Relaxed surfaces of C7Ta8Pt2 (R-3m)

Miller indices refer to the conventional cell with roughly a = 3.1 Å, c = 72.8 Å. A slab's termination, or an adsorbate's site, needn't be the most stable one. Unless it was free, the lattice is the bulk crystal's, which may come from another functional.

A (0001) slab (7 C, 2 Pt and 8 Ta atoms), relaxed in r2SCAN:
17
Lattice="3.1373 0 0 -1.5686 2.717 0 0 0 36.9331" pbc="T T F"
Pt 0 0 7.514
Ta 1.569 0.906 9.479
C 0 1.811 10.68
Ta 0 0 11.976
C 1.569 0.906 13.299
Ta 0 1.811 14.61
C 0 0 15.878
Ta 1.569 0.906 17.161
C 0 1.811 18.467
Ta 0 0 19.772
C 1.569 0.906 21.055
Ta 0 1.811 22.323
C 0 0 23.634
Ta 1.569 0.906 24.957
C 0 1.811 26.253
Ta 0 0 27.454
Pt 1.569 0.906 29.419

A (0001) slab with F added as an adsorbate (28 C, 1 F, 8 Pt and 32 Ta atoms), relaxed in r2SCAN with the first 36 atoms held:
69
Lattice="6.2746 0 0 -3.1373 5.4339 0 0 0 36.9331" pbc="T T F"
Pt 0 0 6.264
Pt 3.137 0 6.264
Pt -1.569 2.717 6.264
Pt 1.569 2.717 6.264
Ta 1.569 0.906 8.229
Ta 4.706 0.906 8.229
Ta 0 3.623 8.229
Ta 3.137 3.623 8.229
C 0 1.811 9.43
C 3.137 1.811 9.43
C -1.569 4.528 9.43
C 1.569 4.528 9.43
Ta 0 0 10.726
Ta 3.137 0 10.726
Ta -1.569 2.717 10.726
Ta 1.569 2.717 10.726
C 1.569 0.906 12.049
C 4.706 0.906 12.049
C 0 3.623 12.049
C 3.137 3.623 12.049
Ta 0 1.811 13.36
Ta 3.137 1.811 13.36
Ta -1.569 4.528 13.36
Ta 1.569 4.528 13.36
C 0 0 14.628
C 3.137 0 14.628
C -1.569 2.717 14.628
C 1.569 2.717 14.628
Ta 1.569 0.906 15.911
Ta 4.706 0.906 15.911
Ta 0 3.623 15.911
Ta 3.137 3.623 15.911
C 0 1.811 17.217
C 3.137 1.811 17.217
C -1.569 4.528 17.217
C 1.569 4.528 17.217
Ta -1.569 2.717 18.532
Ta 1.569 2.719 18.532
Ta 0.002 5.433 18.532
Ta 3.135 5.433 18.532
C 1.569 0.906 19.805
C 4.706 0.906 19.806
C 0 3.623 19.806
C 3.138 3.622 19.806
Ta -0.001 1.812 21.076
Ta 3.138 1.812 21.076
Ta -1.569 4.527 21.076
Ta 1.569 4.528 21.071
C 3.138 0 22.385
C 6.274 0 22.384
C -1.569 2.717 22.393
C 1.568 2.718 22.384
Ta 1.568 0.906 23.706
Ta 4.706 0.898 23.707
Ta 0.007 3.626 23.707
Ta 3.13 3.627 23.709
C -0.006 1.815 24.997
C 3.142 1.815 24.996
C -1.569 4.523 24.996
C 1.569 4.528 25.004
Ta 0.014 0.01 26.204
Ta 3.123 0.008 26.199
Ta -1.569 2.717 26.192
Ta 1.567 2.7 26.204
Pt 1.583 0.897 28.188
Pt 4.703 0.886 28.165
Pt 0.016 3.635 28.165
Pt 3.118 3.634 28.165
F 1.649 0.859 30.172

A (0001) slab with F added as an adsorbate (28 C, 1 F, 8 Pt and 32 Ta atoms), relaxed in r2SCAN with the first 36 atoms held:
69
Lattice="6.2746 0 0 -3.1373 5.4339 0 0 0 36.9331" pbc="T T F"
Pt 0 0 6.264
Pt 3.137 0 6.264
Pt -1.569 2.717 6.264
Pt 1.569 2.717 6.264
Ta 1.569 0.906 8.229
Ta 4.706 0.906 8.229
Ta 0 3.623 8.229
Ta 3.137 3.623 8.229
C 0 1.811 9.43
C 3.137 1.811 9.43
C -1.569 4.528 9.43
C 1.569 4.528 9.43
Ta 0 0 10.726
Ta 3.137 0 10.726
Ta -1.569 2.717 10.726
Ta 1.569 2.717 10.726
C 1.569 0.906 12.049
C 4.706 0.906 12.049
C 0 3.623 12.049
C 3.137 3.623 12.049
Ta 0 1.811 13.36
Ta 3.137 1.811 13.36
Ta -1.569 4.528 13.36
Ta 1.569 4.528 13.36
C 0 0 14.628
C 3.137 0 14.628
C -1.569 2.717 14.628
C 1.569 2.717 14.628
Ta 1.569 0.906 15.911
Ta 4.706 0.906 15.911
Ta 0 3.623 15.911
Ta 3.137 3.623 15.911
C 0 1.811 17.217
C 3.137 1.811 17.217
C -1.569 4.528 17.217
C 1.569 4.528 17.217
Ta 0 0 18.533
Ta 3.136 0.001 18.533
Ta -1.568 2.717 18.531
Ta 1.569 2.716 18.533
C 1.568 0.906 19.808
C 4.706 0.905 19.807
C 0.001 3.623 19.807
C 3.136 3.623 19.807
Ta -0.001 1.813 21.073
Ta 3.138 1.813 21.074
Ta -1.568 4.527 21.073
Ta 1.567 4.528 21.084
C 6.273 0 22.389
C -1.569 2.718 22.39
C 1.567 2.718 22.392
C 0 5.433 22.392
Ta 1.567 0.906 23.701
Ta 4.706 0.914 23.716
Ta -0.011 3.617 23.724
Ta 3.144 3.62 23.716
C -0.002 1.815 25.006
C 3.134 1.811 25.003
C -1.567 4.526 25.006
C 1.566 4.528 25.002
Ta 0.01 0.007 26.176
Ta 3.134 0.008 26.196
Ta 1.573 2.712 26.197
Ta 4.683 2.705 26.255
Pt 4.744 0.814 28.18
Pt 1.57 0.908 28.167
Pt -0.012 3.618 28.172
Pt 3.073 3.706 28.181
F 2.106 4.841 29.89
